Relaxed structures: amorphous Al0.7B0.3N1 on GaN

The learned potential PET-MAD made the insulator by melting and quenching. DFT then relaxed each cell, the stacks only partly.

A periodic stack with two interfaces, and hydrogen caps where the channel is cut (Al56B24Ga120H18N206), relaxed in r2SCAN:
424
Lattice="9.5674 5.5237 0 -9.5674 5.5237 0 0 0 47.8932" pbc="T T T"
Ga -4.796 2.779 0.043
Ga 6.421 5.496 0.008
Ga 1.596 2.847 0.133
Ga -3.139 5.544 0.054
Ga -1.612 2.799 0.179
N 3.204 1.865 0.632
N -7.914 4.635 0.582
N -4.768 4.642 0.639
N 4.799 4.579 0.573
N -3.111 7.402 0.577
N 0.089 7.405 0.617
N -1.541 10.156 0.644
N 0.005 1.88 0.677
N -1.53 4.654 0.669
N 1.645 4.666 0.715
N 3.204 7.347 0.657
N 6.378 7.356 0.674
Ga 0.002 1.838 2.627
Ga -7.962 4.602 2.556
Ga -4.79 4.611 2.59
Ga -1.58 4.621 2.618
Ga 1.6 4.622 2.622
Ga 4.777 4.598 2.561
Ga -6.37 7.362 2.587
Ga -3.174 7.38 2.559
Ga 0.013 7.374 2.557
Ga 3.178 7.357 2.591
Ga 6.37 7.356 2.618
Ga -1.586 10.125 2.579
N 0 0 3.237
N -4.784 2.762 3.237
N -1.595 2.762 3.237
N 1.595 2.762 3.237
N 4.784 2.762 3.237
N -6.378 5.524 3.237
N -3.189 5.524 3.237
N 0 5.524 3.237
N 3.189 5.524 3.237
N 6.378 5.524 3.237
N -1.595 8.286 3.237
N 1.595 8.286 3.237
Ga 0 0 5.194
Ga -4.784 2.762 5.194
Ga -1.595 2.762 5.194
Ga 1.595 2.762 5.194
Ga 4.784 2.762 5.194
Ga -6.378 5.524 5.194
Ga -3.189 5.524 5.194
Ga 0 5.524 5.194
Ga 3.189 5.524 5.194
Ga 6.378 5.524 5.194
Ga -1.595 8.286 5.194
Ga 1.595 8.286 5.194
N -3.189 1.841 5.835
N 0 1.841 5.835
N 3.189 1.841 5.835
N -7.973 4.603 5.835
N -4.784 4.603 5.835
N -1.595 4.603 5.835
N 1.595 4.603 5.835
N 4.784 4.603 5.835
N 7.973 4.603 5.835
N -3.189 7.365 5.835
N 0 7.365 5.835
N 3.189 7.365 5.835
Ga -3.189 1.841 7.792
Ga 0 1.841 7.792
Ga 3.189 1.841 7.792
Ga -7.973 4.603 7.792
Ga -4.784 4.603 7.792
Ga -1.595 4.603 7.792
Ga 1.595 4.603 7.792
Ga 4.784 4.603 7.792
Ga 7.973 4.603 7.792
Ga -3.189 7.365 7.792
Ga 0 7.365 7.792
Ga 3.189 7.365 7.792
N 0 0 8.432
N -4.784 2.762 8.432
N -1.595 2.762 8.432
N 1.595 2.762 8.432
N 4.784 2.762 8.432
N -6.378 5.524 8.432
N -3.189 5.524 8.432
N 0 5.524 8.432
N 3.189 5.524 8.432
N 6.378 5.524 8.432
N -1.595 8.286 8.432
N 1.595 8.286 8.432
Ga 0 0 10.389
Ga -4.784 2.762 10.389
Ga -1.595 2.762 10.389
Ga 1.595 2.762 10.389
Ga 4.784 2.762 10.389
Ga -6.378 5.524 10.389
Ga -3.189 5.524 10.389
Ga 0 5.524 10.389
Ga 3.189 5.524 10.389
Ga 6.378 5.524 10.389
Ga -1.595 8.286 10.389
Ga 1.595 8.286 10.389
N -3.189 1.841 11.029
N 0 1.841 11.029
N 3.189 1.841 11.029
N -7.973 4.603 11.029
N -4.784 4.603 11.029
N -1.595 4.603 11.029
N 1.595 4.603 11.029
N 4.784 4.603 11.029
N 7.973 4.603 11.029
N -3.189 7.365 11.029
N 0 7.365 11.029
N 3.189 7.365 11.029
H -3.189 1.841 12.049
H 0 1.841 12.049
H 3.189 1.841 12.049
H -7.973 4.603 12.049
H -1.595 4.603 12.049
H 4.784 4.603 12.049
H -3.189 7.365 12.049
H 0 7.365 12.049
H 3.189 7.365 12.049
H -3.189 1.841 16.009
H 0 1.841 16.009
H 3.189 1.841 16.009
H -7.973 4.603 16.009
H -1.595 4.603 16.009
H 4.784 4.603 16.009
H -3.189 7.365 16.009
H 0 7.365 16.009
H 3.189 7.365 16.009
N -3.189 1.841 17.029
N 0 1.841 17.029
N 3.189 1.841 17.029
N -7.973 4.603 17.029
N -4.784 4.603 17.029
N -1.595 4.603 17.029
N 1.595 4.603 17.029
N 4.784 4.603 17.029
N 7.973 4.603 17.029
N -3.189 7.365 17.029
N 0 7.365 17.029
N 3.189 7.365 17.029
Ga 0 0 17.669
Ga -4.784 2.762 17.669
Ga -1.595 2.762 17.669
Ga 1.595 2.762 17.669
Ga 4.784 2.762 17.669
Ga -6.378 5.524 17.669
Ga -3.189 5.524 17.669
Ga 0 5.524 17.669
Ga 3.189 5.524 17.669
Ga 6.378 5.524 17.669
Ga -1.595 8.286 17.669
Ga 1.595 8.286 17.669
N 0 0 19.626
N -4.784 2.762 19.626
N -1.595 2.762 19.626
N 1.595 2.762 19.626
N 4.784 2.762 19.626
N -6.378 5.524 19.626
N -3.189 5.524 19.626
N 0 5.524 19.626
N 3.189 5.524 19.626
N 6.378 5.524 19.626
N -1.595 8.286 19.626
N 1.595 8.286 19.626
Ga -3.189 1.841 20.266
Ga 0 1.841 20.266
Ga 3.189 1.841 20.266
Ga -7.973 4.603 20.266
Ga -4.784 4.603 20.266
Ga -1.595 4.603 20.266
Ga 1.595 4.603 20.266
Ga 4.784 4.603 20.266
Ga 7.973 4.603 20.266
Ga -3.189 7.365 20.266
Ga 0 7.365 20.266
Ga 3.189 7.365 20.266
N -3.189 1.841 22.223
N 0 1.841 22.223
N 3.189 1.841 22.223
N -7.973 4.603 22.223
N -4.784 4.603 22.223
N -1.595 4.603 22.223
N 1.595 4.603 22.223
N 4.784 4.603 22.223
N 7.973 4.603 22.223
N -3.189 7.365 22.223
N 0 7.365 22.223
N 3.189 7.365 22.223
Ga 0 0 22.863
Ga -4.784 2.762 22.863
Ga -1.595 2.762 22.863
Ga 1.595 2.762 22.863
Ga 4.784 2.762 22.863
Ga -6.378 5.524 22.863
Ga -3.189 5.524 22.863
Ga 0 5.524 22.863
Ga 3.189 5.524 22.863
Ga 6.378 5.524 22.863
Ga -1.595 8.286 22.863
Ga 1.595 8.286 22.863
N 0 0 24.82
N -4.784 2.762 24.82
N -1.595 2.762 24.82
N 1.595 2.762 24.82
N 4.784 2.762 24.82
N -6.378 5.524 24.82
N -3.189 5.524 24.82
N 0 5.524 24.82
N 3.189 5.524 24.82
N 6.378 5.524 24.82
N -1.595 8.286 24.82
N 1.595 8.286 24.82
Ga 1.594 4.587 25.373
Ga 4.794 4.613 25.415
Ga -0.014 7.371 25.437
Ga 3.185 7.379 25.421
Ga -0.016 1.841 25.528
Ga -7.987 4.613 25.501
Ga -4.793 4.599 25.476
Ga -1.613 4.585 25.48
Ga -6.373 7.355 25.487
Ga -3.183 7.365 25.483
Ga 6.379 7.362 25.486
Ga -1.594 10.113 25.549
N 1.578 4.525 27.282
N 4.757 4.661 27.317
N 3.111 7.383 27.348
N -4.838 4.558 27.415
N -0.052 7.321 27.373
N -3.218 7.352 27.425
N 6.353 7.35 27.414
N -0.033 1.841 27.528
N -1.642 4.573 27.451
N -6.369 7.313 27.468
N 1.515 10.123 27.487
N -1.624 10.054 27.567
Ga 3.136 5.52 27.832
Ga 0.002 5.455 27.859
Ga 1.619 2.735 28.025
Ga 4.782 2.833 28.026
Ga 1.503 8.263 27.982
Ga -3.275 5.516 28.072
Ga 6.325 5.528 28.113
Ga 4.729 8.227 28.055
Ga -6.407 5.442 28.161
Ga -1.636 8.149 28.234
Ga -1.673 2.746 28.261
Ga 9.499 5.519 28.281
N 2.676 5.626 29.742
N 4.955 3.289 29.798
N 0.427 5.361 29.836
B 1.467 6.449 29.913
B 1.647 4.466 29.987
N -3.283 5.378 29.976
N 4.496 8.098 29.974
N -1.99 2.725 30.148
N 1.946 3.059 30.131
N -6.541 5.292 30.107
N 6.195 5.558 30.066
N -1.335 7.555 30.136
N 1.316 7.9 30.052
N -0.059 0.323 30.207
B 5.847 4.167 30.524
Al -1.435 5.667 30.466
Al -3.536 3.57 30.616
Al 4.397 6.282 30.575
Al 1.636 1.111 30.675
B -0.088 8.146 30.707
Al 2.94 8.911 30.731
Al -1.771 1.038 30.822
Al -4.876 5.807 30.995
Al 3.686 3.235 31.076
N 6.103 3.785 31.875
N -0.298 8.789 31.948
N -5.723 7.158 32.026
Al -2.099 8.156 32.008
Al 0.023 10.554 31.975
N 3.825 5.445 32.113
N -4.184 4.426 32.237
N -1.133 5.27 32.229
N -8.104 6.22 32.493
N 3.242 8.444 32.49
B 0.067 5.605 32.733
N 8.281 6.179 32.796
B -5.209 3.673 33.047
B -6.726 6.452 32.95
Al 5.043 4.594 33.125
Al 2.895 6.694 33.227
Al -2.683 5.224 33.269
N 1.186 5.899 33.368
N -2.83 7.102 33.477
Al -4.741 7.372 33.725
Al 0.283 1.287 33.89
B 7.447 6.018 34.008
N -6.166 6.25 34.221
N 6.187 5.385 34.281
N 4.218 3.442 34.437
N -5.03 3.656 34.482
N 0.555 3.023 34.562
N -2.549 4.306 34.908
Al 0.777 4.992 35.019
N 3.594 6.969 35.036
Al -1.765 7.542 35.037
B 3.472 8.408 35.178
N -1.691 1.193 35.264
Al -1.171 2.962 35.349
B -3.821 3.666 35.261
N -8.91 5.351 35.263
Al 2.499 3.094 35.391
B 0.891 9.42 35.464
Al 5.571 3.953 35.601
Al -7.067 5.598 35.639
Al 5.632 6.682 35.564
N -0.092 8.432 35.572
N -0.665 6.107 35.706
N 2.391 9.183 35.94
N 2.093 4.662 36.199
N -3.028 8.098 36.213
N -3.837 2.824 36.413
B 0.009 7.219 36.434
Al 8.826 5.69 36.506
Al 3.296 5.895 36.564
N 2.456 1.646 36.668
Al -1.873 5.107 36.67
N 5.15 5.294 36.808
N -1.026 3.479 37.071
Al 1.986 8.29 37.674
N 0.514 7.161 37.762
B 2.058 1.634 37.915
Al -4.437 2.591 38.027
N 3.445 7.215 37.999
Al -3.387 7.762 37.959
B 5.738 5.241 38.127
B -0.344 3.642 38.172
N 8.709 5.436 38.302
N -2.125 5.994 38.32
N 6.144 4.001 38.824
N -4.731 6.843 38.803
N 5.657 6.556 38.906
Al -0.304 5.962 39.017
B 4.054 6.424 39.056
N 1.88 9.481 39.053
N 1.669 1.451 39.216
Al -8.884 5.285 39.248
N 0.147 4.029 39.348
Al -3.618 5.531 39.283
N -4.467 3.823 39.425
Al 7.677 4.668 39.755
N 3.584 5.578 40.029
Al -5.986 7.126 40.056
Al 0.25 2.46 40.303
Al -6.265 3.886 40.261
Al 0.823 8.358 40.297
Al 4.935 4.304 40.363
Al 6.349 6.97 40.63
N 0.317 6.566 40.651
B -4.005 3.782 40.82
N -0.307 9.817 40.845
Al 2.216 6.211 41.018
N -1.495 2.068 41.127
N 3.963 2.986 41.12
N -3.469 5.123 41.216
N 6.413 5.219 41.168
N 2.42 8.115 41.248
N -5.97 5.547 41.315
N -4.369 2.706 41.647
N 1.011 1.53 41.755
B -4.682 5.63 41.974
Al -0.67 0.787 42.289
Al -7.222 6.043 42.541
Al 0.068 5.958 42.494
Al 3.268 3.663 42.604
B -2.841 5.37 42.601
N 1.992 5.236 42.673
Al -1.718 3.063 42.792
Al -0.213 9.326 42.765
N -1.526 4.937 42.91
Al 6.325 5.33 42.981
B 5.077 7.858 43.049
Al 2.143 8.402 43.011
B 1.039 2.212 43.066
N -4.085 5.866 43.28
N 0.377 7.626 43.386
N 1.53 10.144 43.406
N 8.111 4.976 43.463
N -3.227 1.88 43.606
N 2.433 2.19 43.596
N 4.654 4.717 43.575
N -0.244 2.317 43.679
N 3.706 7.742 43.833
Al 3.208 5.86 43.987
Al -4.476 6.213 45.126
Al 8.191 4.729 45.349
Al -7.863 4.815 45.275
Al 0.346 7.443 45.28
Al 2.889 2.147 45.413
Al 4.886 4.342 45.38
B 3.534 8.112 45.351
Al -0.097 2.18 45.492
Al 6.24 7.244 45.453
N 3.089 5.143 45.808
N -6.34 5.825 45.801
N -4.847 8.063 45.825
N 2.103 8.464 45.8
N 0.113 0.311 45.941
B -2.385 4.171 45.87
B 1.635 4.683 45.894
N 6.434 5.414 45.938
N -0.976 8.553 45.942
N -1.833 2.907 46.045
N -3.106 5.272 46.001
N 0.578 5.665 45.977
N 1.427 3.165 46.099
N 4.718 8.039 46.09
Ga -1.464 8.33 47.746
Ga 3.213 5.545 47.822
Ga -6.329 5.572 47.78
Ga 0.08 5.58 47.844
Ga -4.742 8.232 47.81
Ga 1.701 8.315 47.788
Ga 0.047 0.043 47.87

A periodic stack with two interfaces, and hydrogen caps where the channel is cut (Al56B24Ga120H18N206), relaxed in r2SCAN:
424
Lattice="9.5674 5.5237 0 -9.5674 5.5237 0 0 0 47.4948" pbc="T T T"
Ga -6.424 5.461 0.027
Ga 6.44 5.508 0.007
Ga -1.621 8.136 0.041
Ga -0.053 11 0.034
Ga 4.741 2.766 0.354
N -0.022 1.849 0.579
N 3.13 1.83 0.594
N -4.822 4.542 0.645
N 1.636 4.543 0.556
N 4.786 4.624 0.619
N -1.62 4.674 0.581
N -0.005 7.281 0.646
N 3.145 7.349 0.625
N -3.251 7.333 0.708
N 6.37 7.357 0.654
N -1.615 10.012 0.683
N 1.553 10.097 0.676
Ga 0 1.85 2.549
Ga 1.6 4.593 2.525
Ga -3.19 1.85 2.585
Ga 3.152 1.833 2.601
Ga -4.785 4.587 2.585
Ga -1.59 4.618 2.552
Ga 4.782 4.634 2.612
Ga 0.008 7.347 2.584
Ga 3.184 7.367 2.569
Ga -1.596 10.112 2.606
Ga 1.585 10.116 2.604
Ga -3.179 7.353 2.655
N 0 0 3.237
N -4.784 2.762 3.237
N -1.595 2.762 3.237
N 1.595 2.762 3.237
N 4.784 2.762 3.237
N -6.378 5.524 3.237
N -3.189 5.524 3.237
N 0 5.524 3.237
N 3.189 5.524 3.237
N 6.378 5.524 3.237
N -1.595 8.286 3.237
N 1.595 8.286 3.237
Ga 0 0 5.194
Ga -4.784 2.762 5.194
Ga -1.595 2.762 5.194
Ga 1.595 2.762 5.194
Ga 4.784 2.762 5.194
Ga -6.378 5.524 5.194
Ga -3.189 5.524 5.194
Ga 0 5.524 5.194
Ga 3.189 5.524 5.194
Ga 6.378 5.524 5.194
Ga -1.595 8.286 5.194
Ga 1.595 8.286 5.194
N -3.189 1.841 5.835
N 0 1.841 5.835
N 3.189 1.841 5.835
N -7.973 4.603 5.835
N -4.784 4.603 5.835
N -1.595 4.603 5.835
N 1.595 4.603 5.835
N 4.784 4.603 5.835
N 7.973 4.603 5.835
N -3.189 7.365 5.835
N 0 7.365 5.835
N 3.189 7.365 5.835
Ga -3.189 1.841 7.792
Ga 0 1.841 7.792
Ga 3.189 1.841 7.792
Ga -7.973 4.603 7.792
Ga -4.784 4.603 7.792
Ga -1.595 4.603 7.792
Ga 1.595 4.603 7.792
Ga 4.784 4.603 7.792
Ga 7.973 4.603 7.792
Ga -3.189 7.365 7.792
Ga 0 7.365 7.792
Ga 3.189 7.365 7.792
N 0 0 8.432
N -4.784 2.762 8.432
N -1.595 2.762 8.432
N 1.595 2.762 8.432
N 4.784 2.762 8.432
N -6.378 5.524 8.432
N -3.189 5.524 8.432
N 0 5.524 8.432
N 3.189 5.524 8.432
N 6.378 5.524 8.432
N -1.595 8.286 8.432
N 1.595 8.286 8.432
Ga 0 0 10.389
Ga -4.784 2.762 10.389
Ga -1.595 2.762 10.389
Ga 1.595 2.762 10.389
Ga 4.784 2.762 10.389
Ga -6.378 5.524 10.389
Ga -3.189 5.524 10.389
Ga 0 5.524 10.389
Ga 3.189 5.524 10.389
Ga 6.378 5.524 10.389
Ga -1.595 8.286 10.389
Ga 1.595 8.286 10.389
N -3.189 1.841 11.029
N 0 1.841 11.029
N 3.189 1.841 11.029
N -7.973 4.603 11.029
N -4.784 4.603 11.029
N -1.595 4.603 11.029
N 1.595 4.603 11.029
N 4.784 4.603 11.029
N 7.973 4.603 11.029
N -3.189 7.365 11.029
N 0 7.365 11.029
N 3.189 7.365 11.029
H -3.189 1.841 12.049
H 0 1.841 12.049
H 3.189 1.841 12.049
H -7.973 4.603 12.049
H -1.595 4.603 12.049
H 4.784 4.603 12.049
H -3.189 7.365 12.049
H 0 7.365 12.049
H 3.189 7.365 12.049
H -3.189 1.841 16.009
H 0 1.841 16.009
H 3.189 1.841 16.009
H -7.973 4.603 16.009
H -1.595 4.603 16.009
H 4.784 4.603 16.009
H -3.189 7.365 16.009
H 0 7.365 16.009
H 3.189 7.365 16.009
N -3.189 1.841 17.029
N 0 1.841 17.029
N 3.189 1.841 17.029
N -7.973 4.603 17.029
N -4.784 4.603 17.029
N -1.595 4.603 17.029
N 1.595 4.603 17.029
N 4.784 4.603 17.029
N 7.973 4.603 17.029
N -3.189 7.365 17.029
N 0 7.365 17.029
N 3.189 7.365 17.029
Ga 0 0 17.669
Ga -4.784 2.762 17.669
Ga -1.595 2.762 17.669
Ga 1.595 2.762 17.669
Ga 4.784 2.762 17.669
Ga -6.378 5.524 17.669
Ga -3.189 5.524 17.669
Ga 0 5.524 17.669
Ga 3.189 5.524 17.669
Ga 6.378 5.524 17.669
Ga -1.595 8.286 17.669
Ga 1.595 8.286 17.669
N 0 0 19.626
N -4.784 2.762 19.626
N -1.595 2.762 19.626
N 1.595 2.762 19.626
N 4.784 2.762 19.626
N -6.378 5.524 19.626
N -3.189 5.524 19.626
N 0 5.524 19.626
N 3.189 5.524 19.626
N 6.378 5.524 19.626
N -1.595 8.286 19.626
N 1.595 8.286 19.626
Ga -3.189 1.841 20.266
Ga 0 1.841 20.266
Ga 3.189 1.841 20.266
Ga -7.973 4.603 20.266
Ga -4.784 4.603 20.266
Ga -1.595 4.603 20.266
Ga 1.595 4.603 20.266
Ga 4.784 4.603 20.266
Ga 7.973 4.603 20.266
Ga -3.189 7.365 20.266
Ga 0 7.365 20.266
Ga 3.189 7.365 20.266
N -3.189 1.841 22.223
N 0 1.841 22.223
N 3.189 1.841 22.223
N -7.973 4.603 22.223
N -4.784 4.603 22.223
N -1.595 4.603 22.223
N 1.595 4.603 22.223
N 4.784 4.603 22.223
N 7.973 4.603 22.223
N -3.189 7.365 22.223
N 0 7.365 22.223
N 3.189 7.365 22.223
Ga 0 0 22.863
Ga -4.784 2.762 22.863
Ga -1.595 2.762 22.863
Ga 1.595 2.762 22.863
Ga 4.784 2.762 22.863
Ga -6.378 5.524 22.863
Ga -3.189 5.524 22.863
Ga 0 5.524 22.863
Ga 3.189 5.524 22.863
Ga 6.378 5.524 22.863
Ga -1.595 8.286 22.863
Ga 1.595 8.286 22.863
N 0 0 24.82
N -4.784 2.762 24.82
N -1.595 2.762 24.82
N 1.595 2.762 24.82
N 4.784 2.762 24.82
N -6.378 5.524 24.82
N -3.189 5.524 24.82
N 0 5.524 24.82
N 3.189 5.524 24.82
N 6.378 5.524 24.82
N -1.595 8.286 24.82
N 1.595 8.286 24.82
Ga -3.192 1.852 25.446
Ga -4.781 4.613 25.45
Ga 3.18 1.846 25.482
Ga 0.013 1.851 25.468
Ga -1.594 4.612 25.478
Ga 1.592 4.593 25.476
Ga 4.796 4.611 25.455
Ga 7.974 4.614 25.481
Ga -3.182 7.362 25.476
Ga 0.007 7.375 25.474
Ga 3.18 7.358 25.487
Ga 1.603 10.117 25.498
N -3.212 1.929 27.358
N 0.052 1.877 27.396
N 3.203 1.872 27.446
N 1.595 4.597 27.407
N 4.863 4.625 27.379
N -4.768 4.663 27.38
N -1.582 4.668 27.422
N 0.01 7.436 27.434
N -7.92 4.58 27.476
N 7.999 4.656 27.461
N 3.167 7.332 27.467
N -3.14 7.38 27.498
Ga -4.823 2.807 28.002
Ga -1.573 2.805 28.038
Ga 4.823 2.8 28.03
Ga 3.225 5.463 28.04
Ga -1.558 8.348 28.034
Ga 0.067 0.059 28.07
Ga -3.165 5.523 28.115
Ga -6.354 5.559 28.072
Ga 0.018 5.576 28.081
Ga 6.401 5.662 28.084
Ga 1.595 2.793 28.171
Ga 1.606 8.258 28.211
N -1.487 2.771 29.86
N -5.05 3.16 29.909
N 3.38 4.901 29.85
N 0.234 5.753 29.906
N 0.204 0.15 29.962
N 4.74 2.856 30.004
B -4.803 4.574 30.033
N 6.509 5.898 29.981
B 3.336 3.465 30.088
N -3.532 5.322 30.14
N -6.078 5.471 30.114
N 2.007 2.773 30.221
N 1.464 8.122 30.227
Al -1.338 1.084 30.576
B 1.101 6.655 30.579
N -1.628 8.759 30.568
Al 6.119 4.187 30.669
Al 0.227 9.516 30.826
Al -2.231 4.003 30.939
Al -4.72 6.715 30.871
Al 5.484 7.349 30.878
B 3.127 5.691 31.004
Al -7.85 6.383 30.958
Al 0.66 4.349 31.095
Al 2.944 9.246 31.142
B -1.493 7.843 31.599
N 1.83 5.841 31.681
N 4.154 6.397 31.729
N -3.32 2.989 32.145
N -8.154 4.714 32.125
N -0.828 4.096 32.186
N 5.855 4.584 32.401
N -1.171 0.959 32.464
N -5.051 7.113 32.641
N -5.613 3.888 32.734
N -1.254 7.18 32.704
B 4.86 5.496 32.776
B -4.177 3.971 32.91
B -6.341 7.228 32.935
N 1.881 1.735 33.033
Al 2.881 6.692 33.145
Al -1.739 2.613 33.157
Al 7.358 5.07 33.257
Al -1.43 5.41 33.325
Al 0.406 0.357 33.453
N -3.381 4.991 33.727
Al 2.394 9.45 33.736
N 1.824 7.783 34.039
N 4.324 5.878 34.074
N -0.699 9.919 34.106
Al -4.038 6.74 34.27
B 1.48 2.454 34.466
Al -1.029 8.043 34.496
N 1.965 3.69 34.842
N -2.892 8.089 34.885
N -2.323 2.413 34.971
N -0.916 5.106 34.975
N 0.558 1.518 35.114
N 6.745 5.114 35.111
Al 5.75 6.748 35.174
Al 3.377 4.761 35.338
N -7.186 4.869 35.324
B 8.194 4.888 35.3
B 1.37 7.247 35.314
B 6.065 3.755 35.391
Al -2.5 4.299 35.454
B -6.199 5.755 35.486
N -5.352 6.749 35.608
Al 0.681 4.766 35.789
N 0.138 7.707 35.873
N 2.118 6.086 35.978
Al -0.994 1.759 36.214
N 4.897 3.935 36.29
N 8.833 5.271 36.497
Al -8.441 5.665 36.5
N 4.978 7.098 36.775
N -3.506 4.583 37.014
Al -5.131 7.759 37.217
Al -4.792 3.313 37.355
N -0.001 4.167 37.379
Al 5.406 5.398 37.499
Al 2.818 6.775 37.585
Al -0.415 7.479 37.59
B -3.123 5.862 37.727
B -1.28 10.243 37.739
N -1.686 6.177 37.9
N -0.971 1.904 38.067
B -0.905 5.015 38.162
N 3.063 2.862 38.302
B -0.579 3.218 38.281
N -7.922 5.718 38.268
N 3.146 8.588 38.265
N 7.034 5.117 38.435
N -4.045 6.79 38.365
N -0.488 9.212 38.428
N 3.808 5.4 38.495
N 1.094 6.768 38.523
Al 1.372 9.536 38.899
B 3.561 3.978 38.974
Al 1.96 1.718 39.176
N -1.094 4.112 39.321
Al -1.838 1.2 39.527
B 0.934 6.146 39.651
Al -1.705 9.546 39.844
B 4.085 5.553 39.935
Al -3.321 6.939 40.069
Al 3.349 8.366 40.063
B -2.163 3.998 40.231
N 4.091 4.165 40.352
N -2.59 2.625 40.69
N 4.068 6.763 40.691
N 1.587 8.848 40.749
N -2.197 8.143 40.777
N 1.768 2.376 40.924
N -2.531 5.285 40.9
N 8.248 5.531 40.891
N 0.838 5.722 40.942
N -5.364 3.916 41.324
Al 3.507 2.811 41.43
N -4.736 6.96 41.645
Al 1.204 3.932 41.742
Al 5.305 7.941 41.831
Al -4.074 5.054 41.894
Al -0.896 5.639 41.875
Al 1.138 7.403 41.888
Al 2.577 9.518 42.208
Al 3.617 5.949 42.349
Al -1.765 2.923 42.443
Al 9.409 5.514 42.438
Al 7.055 5.621 42.451
Al -1.838 8.168 42.518
N -0.371 4.069 42.79
N 2.727 4.345 42.827
N -0.357 7.11 42.941
N 5.38 6.259 42.972
N 2.646 7.566 43.035
N -3.373 3.712 43.088
B -4.423 7.128 43.056
N -1.244 1.354 43.222
N -7.997 5.266 43.256
N -1.505 9.789 43.255
N -3.095 7.239 43.581
N -5.472 6.972 44.051
Al 2.286 1.32 44.266
Al 2.255 4.518 44.621
Al -0.236 3.791 44.67
Al 5.188 6.238 44.841
Al -0.018 7.099 44.769
Al -3.441 3.679 44.867
B -2.854 6.951 44.938
Al 2.971 7.546 44.852
Al -1.411 1.167 45.017
Al -1.676 9.67 45.043
Al 1.408 10.086 45.014
B -5.221 6.053 45.115
N 1.482 2.82 45.202
N 0.38 5.395 45.405
N 3.427 5.706 45.443
N 4.757 8.069 45.49
N 1.387 8.282 45.532
N -1.727 2.973 45.551
N -6.518 5.499 45.632
N 6.689 5.516 45.61
N -3.735 5.811 45.567
N -1.746 7.789 45.608
N -0.191 10.837 45.642
Ga 1.55 2.731 47.237
Ga 0.063 5.471 47.334
Ga 3.198 5.542 47.371
Ga 4.749 8.219 47.425
Ga -1.641 2.822 47.475
Ga -3.297 5.526 47.473
Ga 1.528 8.261 47.478
